Trigonal Cu2GeCl6 from first principles

Cu2GeCl6 was modelled from Cu2SnCl6 (R-3; itself a constructed crystal) by replacing Sn by Ge.

Method
Structure relaxed by HSE06+D3 in the program VASP. Relaxed separately: r2SCAN+D3(BJ) (our DFT code) and the machine-learned potential PET-OMat-S+D3(BJ).

Computing times, on virtual CPUs of a shared AMD EPYC server
Method | k-points | One run
HSE06+D3 (VASP) | 2×2×2 | not given
r2SCAN+D3(BJ) (our DFT code) | 5×5×5 | 50 s on 1 CPU
r2SCAN (GPAW) | 5×5×5 | not given
TM (VASP) | 5×5×5 | not given
revPBE0 (VASP) | 3×3×3 | not given
PET-OMat-S+D3(BJ) | n/a | under 1 s on 1 CPU
One run is the wall time to compute the 9-atom cell from scratch, at fixed geometry with those k-points, plus any analysis of its bands, orbitals and charges, which differs between methods. Semilocal runs correct the energies, forces and stresses of HSE06+D3 (VASP) for a coarse k-mesh, and a single run's time leaves them out.

HSE06+D3 (VASP): In tests on layered crystals, this functional mostly had a layer's own lattice within 1%, but put the layers 2 to 3% too far apart. The HSE06+D3 k-mesh is coarse, which can put its gap about 0.1 eV off.

Structure
The crystal is trigonal (R-3). Its primitive cell in extended XYZ format, in Å:
9
Lattice="3.1238 1.8036 5.9011 -3.1238 1.8036 5.9011 0 -3.6071 5.9011" pbc="T T T"
Cl -1.248 1.736 7.257
Cl 1.248 -1.736 10.446
Cl 2.128 0.213 7.257
Cl -2.128 -0.213 10.446
Cl -0.88 -1.949 7.257
Cl 0.88 1.949 10.446
Cu 0 0 12.983
Cu 0 0 4.72
Ge 0 0 0

Properties
Property | Method and value
Band gap (eV) | HSE06+D3 gives 2.10, r2SCAN+D3(BJ) gives 0.65
Formation energy (eV/atom) | r2SCAN+D3(BJ) gives −0.810, PET-OMat-S+D3(BJ) gives −0.851
Volume per atom (Å³) | HSE06+D3 gives 22.16, r2SCAN+D3(BJ) gives 21.08, PET-OMat-S+D3(BJ) gives 21.22
Bulk modulus (GPa) | PET-OMat-S+D3(BJ) gives 20

In HSE06+D3 the gap is direct; the valence edge is mainly Cu d and Cl p; the conduction edge is mainly Cl p and Ge s. revPBE0 typically makes a semiconductor's gap 0.6 eV too wide. The hybrid revPBE0 in the program VASP disagrees on the band gap, giving 2.84 eV. Local-orbital LDA in the program SIESTA disagrees on the volume per atom, giving 19.12 Å³.

Stability
At 0 K, HSE06+D3 finds no imaginary vibration at the zone centre.